Relaxed surfaces of Mn3Ge2Sn (P6/mmm)

Miller indices refer to the conventional cell with roughly a = 5.3 Å, c = 4.0 Å. A slab's termination, or an adsorbate's site, needn't be the most stable one. Unless it was free, the lattice is the bulk crystal's, which may come from another functional.

A (10-10) slab (8 Ge, 12 Mn and 4 Sn atoms, net moment 1.4 μB), relaxed in r2SCAN with the first 12 atoms held:
24
Lattice="4.0069 0 0 0 5.4621 0 0 0 31.4926" pbc="T T F"
Sn 0 0 11.825
Mn 0 2.731 11.865
Ge 2.003 2.731 13.482
Mn 0 1.366 14.199
Mn 0 4.096 14.199
Ge 2.003 0 14.982
Mn 0 0 16.55
Sn 0 2.731 16.51
Ge 2.003 0 18.168
Mn 0 1.365 18.884
Mn 0 4.097 18.884
Ge 2.003 2.731 19.667
Sn 0 2.731 7.049
Mn 0 0 7.091
Ge 2.003 0 8.732
Mn 0 1.371 9.49
Mn 0 4.091 9.49
Ge 2.003 2.731 10.252
Sn 0 0 21.186
Mn 0 2.731 21.274
Ge 2.003 2.731 22.961
Mn 0 1.345 23.6
Mn 0 4.118 23.6
Ge 2.003 0 24.076

A (10-10) slab (8 Ge, 12 Mn and 4 Sn atoms, net moment 0.3 μB), relaxed in r2SCAN with the first 12 atoms held:
24
Lattice="4.0069 0 0 0 5.4621 0 0 0 31.4029" pbc="T T F"
Ge 2.003 0 11.825
Mn 0 1.365 12.541
Mn 0 4.097 12.541
Ge 2.003 2.731 13.325
Sn 0 0 14.853
Mn 0 2.731 14.893
Ge 2.003 2.731 16.51
Mn 0 1.366 17.227
Mn 0 4.096 17.227
Ge 2.003 0 18.01
Sn 0 2.731 19.538
Mn 0 0 19.578
Ge 2.003 2.731 7.259
Mn 0 1.398 7.843
Mn 0 4.064 7.843
Ge 2.003 0 8.537
Mn 0 0 10.198
Sn 0 2.731 10.178
Ge 2.003 0 21.228
Mn 0 1.362 21.918
Mn 0 4.1 21.918
Ge 2.003 2.731 22.739
Mn 0 2.731 24.334
Sn 0 0 24.353

A (0001) slab (12 Ge, 18 Mn and 6 Sn atoms), relaxed in r2SCAN with the first 12 atoms held:
36
Lattice="5.4621 0 0 0 9.3703 0 0 0 24.2973" pbc="T T F"
Ge 2.731 1.619 11.147
Ge 0 3.119 11.147
Ge 0 6.304 11.147
Ge 2.731 7.804 11.147
Mn 2.731 0.001 13.15
Mn 1.366 2.335 13.15
Mn 4.096 2.335 13.15
Sn 2.731 4.647 13.15
Mn 0 4.686 13.15
Mn 1.365 7.02 13.15
Mn 4.097 7.02 13.15
Sn 0 9.332 13.15
Ge 2.731 1.616 7.019
Ge 0 6.301 7.019
Ge 0 3.16 7.142
Ge 2.731 7.846 7.142
Sn 2.731 4.623 8.983
Sn 0 9.308 8.983
Mn 2.731 0.002 9.145
Mn 1.37 2.306 9.141
Mn 4.092 2.306 9.141
Mn 0 4.687 9.145
Mn 1.361 6.991 9.141
Mn 4.101 6.991 9.141
Ge 2.731 1.615 15.12
Ge 0 3.132 15.097
Ge 0 6.3 15.12
Ge 2.731 7.817 15.097
Mn 2.731 0.02 17.183
Mn 1.356 2.337 17.165
Mn 4.106 2.337 17.165
Mn 0 4.705 17.183
Mn 1.375 7.022 17.165
Mn 4.087 7.022 17.165
Sn 2.731 4.64 17.723
Sn 0 9.325 17.723

A (11-21) slab (20 Ge, 30 Mn and 10 Sn atoms), relaxed in r2SCAN with the first 16 atoms held:
60
Lattice="9.3703 0 0 0 9.6983 0 0 0 25.5636" pbc="T T F"
Mn 4.686 0.235 11.653
Sn 9.332 0.235 11.653
Mn 0.001 5.084 11.653
Sn 4.647 5.084 11.653
Ge 3.119 1.89 12.782
Ge 6.304 1.89 12.782
Mn 2.335 4.315 12.782
Mn 7.02 4.315 12.782
Ge 1.619 6.739 12.782
Ge 7.804 6.739 12.782
Mn 2.335 9.164 12.782
Mn 7.02 9.164 12.782
Mn 4.686 3.546 13.91
Sn 9.332 3.546 13.91
Mn 0.001 8.395 13.91
Sn 4.647 8.395 13.91
Sn 9.337 3.875 7.512
Sn 4.652 8.724 7.512
Mn 2.32 2.543 8.155
Mn 7.019 2.485 8.168
Mn 2.334 7.334 8.168
Mn 7.005 7.392 8.155
Ge 1.53 0.011 8.3
Ge 3.376 4.814 8.335
Ge 6.215 4.86 8.3
Ge 8.061 9.663 8.335
Sn 4.658 1.521 9.152
Sn 9.343 6.37 9.152
Mn -0.001 1.754 9.349
Mn 4.684 6.603 9.349
Mn 2.349 1.027 10.517
Mn 7.016 1.013 10.531
Ge 1.562 3.442 10.483
Ge 7.787 3.429 10.491
Mn 2.331 5.862 10.531
Mn 7.034 5.876 10.517
Ge 3.102 8.278 10.491
Ge 6.247 8.291 10.483
Ge 7.855 0.446 14.922
Ge 3.169 5.295 14.922
Ge 1.641 0.419 15.013
Ge 6.326 5.268 15.013
Mn 7.021 2.827 15.107
Mn 2.336 7.676 15.107
Mn 2.296 2.9 15.157
Mn 6.981 7.749 15.157
Mn 0.007 1.914 16.328
Mn 4.692 6.763 16.328
Mn 9.277 4.621 16.396
Mn 4.592 9.47 16.396
Sn 4.593 2.526 16.579
Sn 9.278 7.376 16.579
Mn 6.816 0.918 17.304
Mn 2.131 5.767 17.304
Mn 2.322 0.919 17.491
Mn 7.007 5.768 17.491
Ge 1.727 3.323 17.732
Ge 7.634 3.252 17.712
Ge 2.949 8.101 17.712
Ge 6.412 8.173 17.732

A (20-21) slab (24 Ge, 36 Mn and 12 Sn atoms), relaxed in r2SCAN with the first 24 atoms held:
72
Lattice="9.6983 0 0 -3.0763 10.4007 0 0 0 25.0966" pbc="T T F"
Ge 3.194 0.969 11.206
Ge 1.655 6.169 11.206
Mn 0.769 1.614 11.517
Mn 5.618 1.614 11.517
Mn 0 4.222 11.521
Sn 4.849 4.186 11.504
Mn -0.769 6.814 11.517
Mn 4.08 6.815 11.517
Mn -1.538 9.422 11.521
Sn 3.311 9.387 11.504
Ge 8.043 2.32 11.857
Ge 6.505 7.52 11.857
Ge 8.043 5.19 13.239
Ge 6.505 10.39 13.239
Sn 1.538 3.207 13.537
Sn 0 8.407 13.537
Mn 2.307 0.635 13.55
Mn 7.156 0.635 13.55
Mn 6.387 3.243 13.554
Mn 0.769 5.835 13.55
Mn 5.618 5.835 13.55
Mn 4.849 8.443 13.554
Ge 4.732 1.341 13.89
Ge 3.194 6.541 13.89
Ge 0.083 3.144 7.166
Ge -1.455 8.345 7.166
Mn 2.531 3.516 7.291
Mn 0.993 8.716 7.291
Mn 7.339 3.571 7.377
Mn 5.801 8.771 7.377
Sn 2.886 0.814 7.53
Mn 8.053 0.981 7.494
Sn 1.348 6.014 7.53
Mn 6.515 6.181 7.494
Ge 4.919 4.189 7.684
Ge 3.381 9.39 7.684
Ge 6.393 1.977 9.125
Ge 4.855 7.177 9.125
Sn 0.427 0.078 9.154
Sn -1.111 5.278 9.154
Mn 4.841 0.001 9.435
Mn 3.303 5.202 9.435
Mn 4.019 2.581 9.49
Mn 8.867 2.551 9.506
Mn 2.481 7.782 9.49
Mn 7.329 7.751 9.506
Ge 1.652 3.311 9.833
Ge 0.114 8.512 9.833
Ge 4.78 4.257 15.331
Ge 3.242 9.458 15.331
Mn 7.263 4.875 15.525
Mn 5.725 10.076 15.525
Mn 3.135 2.283 15.618
Mn 2.328 4.834 15.622
Mn 1.597 7.483 15.618
Mn 0.789 10.035 15.622
Sn 7.827 2.196 15.655
Sn 6.289 7.396 15.655
Ge 1.506 0.4 15.988
Ge -0.032 5.6 15.988
Ge 1.528 3.184 17.458
Ge -0.01 8.384 17.458
Mn -0.227 1.313 17.666
Mn -0.96 3.821 17.663
Mn -1.765 6.514 17.666
Mn -2.498 9.022 17.663
Sn 4.569 1.197 17.825
Mn 3.923 3.858 17.785
Sn 3.03 6.398 17.825
Mn 2.385 9.059 17.785
Ge 6.293 4.561 17.886
Ge 4.755 9.761 17.886

A (30-31) slab (32 Ge, 48 Mn and 16 Sn atoms), relaxed in r2SCAN with the first 36 atoms held:
96
Lattice="10.8461 0 0 2.7507 12.9138 0 0 0 25.3062" pbc="T T F"
Ge 5.446 0.705 10.845
Ge 10.869 0.705 10.845
Mn 1.33 2.869 10.815
Mn 4.049 2.867 10.819
Mn 6.753 2.869 10.815
Mn 9.472 2.867 10.819
Ge 2.694 5.021 10.816
Ge 8.117 5.021 10.816
Mn 2.705 11.191 11.547
Sn 5.39 11.197 11.533
Mn 8.128 11.191 11.547
Sn 10.813 11.197 11.533
Ge 5.446 4.435 12.309
Ge 10.869 4.435 12.309
Mn 4.049 6.597 12.283
Mn 6.753 6.599 12.279
Mn 9.472 6.597 12.283
Mn 12.176 6.599 12.279
Ge 2.694 8.751 12.28
Ge 8.117 8.751 12.28
Sn 2.639 2.013 12.997
Mn 5.377 2.007 13.011
Sn 8.062 2.013 12.997
Mn 10.8 2.007 13.011
Mn 4.049 10.327 13.747
Mn 6.753 10.329 13.743
Mn 9.472 10.327 13.747
Mn 12.176 10.329 13.743
Ge 2.694 12.48 13.745
Ge 8.117 12.48 13.745
Ge 5.446 8.164 13.774
Ge 10.869 8.164 13.774
Sn 2.639 5.742 14.461
Mn 5.377 5.737 14.475
Sn 8.062 5.742 14.461
Mn 10.8 5.737 14.475
Mn 2.684 0.028 7.086
Mn 8.107 0.028 7.086
Sn 5.388 0.482 7.219
Sn 10.811 0.482 7.219
Ge 5.494 10.481 7.831
Ge 10.917 10.481 7.831
Ge 3.196 6.097 7.939
Ge 8.619 6.097 7.939
Mn 6.872 8.271 7.869
Mn 12.295 8.271 7.869
Mn 4.133 8.367 7.863
Mn 9.556 8.367 7.863
Sn 5.386 3.398 8.374
Sn 10.809 3.398 8.374
Mn 2.668 3.733 8.504
Mn 8.091 3.733 8.504
Ge 2.786 9.946 9.314
Ge 8.209 9.946 9.314
Mn 4.084 12.064 9.334
Mn 6.813 12.08 9.341
Mn 9.507 12.064 9.334
Mn 12.236 12.08 9.341
Ge 2.665 1.29 9.377
Ge 8.088 1.29 9.377
Sn 5.363 7.162 9.921
Sn 10.786 7.162 9.921
Mn 2.682 7.497 10.092
Mn 8.105 7.497 10.092
Mn 3.986 1.087 15.199
Mn 9.409 1.087 15.199
Mn 1.299 1.117 15.253
Mn 6.722 1.117 15.253
Ge 5.316 3.241 15.287
Ge 10.739 3.241 15.287
Ge 5.456 11.837 15.314
Ge 10.879 11.837 15.314
Mn 5.361 9.352 15.896
Mn 10.784 9.352 15.896
Sn 2.631 9.632 16.001
Sn 8.054 9.632 16.001
Mn 1.332 4.777 16.698
Mn 6.755 4.777 16.698
Ge 2.738 2.647 16.794
Ge 8.161 2.647 16.794
Mn 3.948 4.887 16.764
Mn 9.371 4.887 16.764
Ge 5.444 6.965 16.827
Ge 10.867 6.965 16.827
Mn 2.591 0.289 17.55
Mn 8.014 0.289 17.55
Sn 5.266 0.481 17.611
Sn 10.689 0.481 17.611
Ge 2.53 6.576 18.007
Ge 7.953 6.576 18.007
Ge 5.282 10.811 18.048
Ge 10.705 10.811 18.048
Mn 3.937 8.671 18.187
Mn 9.36 8.671 18.187
Mn 6.73 8.762 18.213
Mn 12.153 8.762 18.213

A (0001) slab (24 Ge, 36 Mn and 12 Sn atoms, net moment 1.2 μB), relaxed in r2SCAN:
72
Lattice="5.4621 0 0 0 18.7407 0 0 0 26.3008" pbc="T T F"
Ge 2.731 12.233 7.058
Ge 0 16.221 7.22
Ge 2.731 17.528 7.162
Ge 0 13.539 7.271
Sn 2.731 5.393 8.555
Sn 0 10.147 8.672
Sn 0 0.668 8.788
Mn 2.731 0.695 8.999
Mn 2.731 10.262 9.01
Mn 1.366 3.054 9.083
Mn 4.096 3.054 9.083
Mn 0 5.452 9.066
Mn 1.377 7.812 9.056
Mn 4.086 7.812 9.056
Sn 2.731 14.766 9.115
Mn 1.348 12.502 9.248
Mn 4.114 12.502 9.248
Mn 1.349 17.096 9.286
Mn 4.113 17.096 9.286
Mn 0 14.846 9.434
Ge 2.731 2.245 11.113
Ge 0 3.86 11.115
Ge 0 7.092 11.079
Ge 2.731 8.706 11.094
Ge 2.731 11.779 11.223
Ge 2.731 17.978 11.239
Ge 0 13.226 11.294
Ge 0 16.476 11.333
Mn 0 5.448 13.035
Sn 2.731 5.425 13.008
Mn 1.38 7.82 13.025
Mn 4.082 7.82 13.025
Mn 1.371 3.099 13.062
Mn 4.091 3.099 13.062
Sn 0 10.112 13.11
Mn 2.731 10.145 13.123
Sn 0 0.742 13.19
Mn 2.731 0.775 13.178
Mn 1.371 12.469 13.239
Mn 4.091 12.469 13.239
Mn 0 14.818 13.266
Sn 2.731 14.795 13.292
Mn 1.38 17.19 13.275
Mn 4.082 17.19 13.275
Ge 0 3.856 15.007
Ge 0 7.105 14.968
Ge 2.731 2.408 15.078
Ge 2.731 8.607 15.062
Ge 2.731 11.615 15.188
Ge 0 13.23 15.185
Ge 0 16.462 15.221
Ge 2.731 18.077 15.207
Mn 0 5.476 16.866
Mn 1.349 7.725 17.015
Mn 4.113 7.725 17.015
Mn 1.348 3.132 17.053
Mn 4.114 3.132 17.053
Sn 2.731 5.395 17.186
Mn 1.366 12.424 17.217
Mn 4.096 12.424 17.217
Mn 0 14.823 17.234
Mn 1.377 17.183 17.245
Mn 4.086 17.183 17.245
Mn 2.731 0.892 17.291
Mn 2.731 10.066 17.302
Sn 0 10.038 17.513
Sn 0 0.776 17.629
Sn 2.731 14.763 17.746
Ge 0 4.168 19.03
Ge 0 6.85 19.081
Ge 2.731 8.158 19.139
Ge 2.731 2.863 19.243
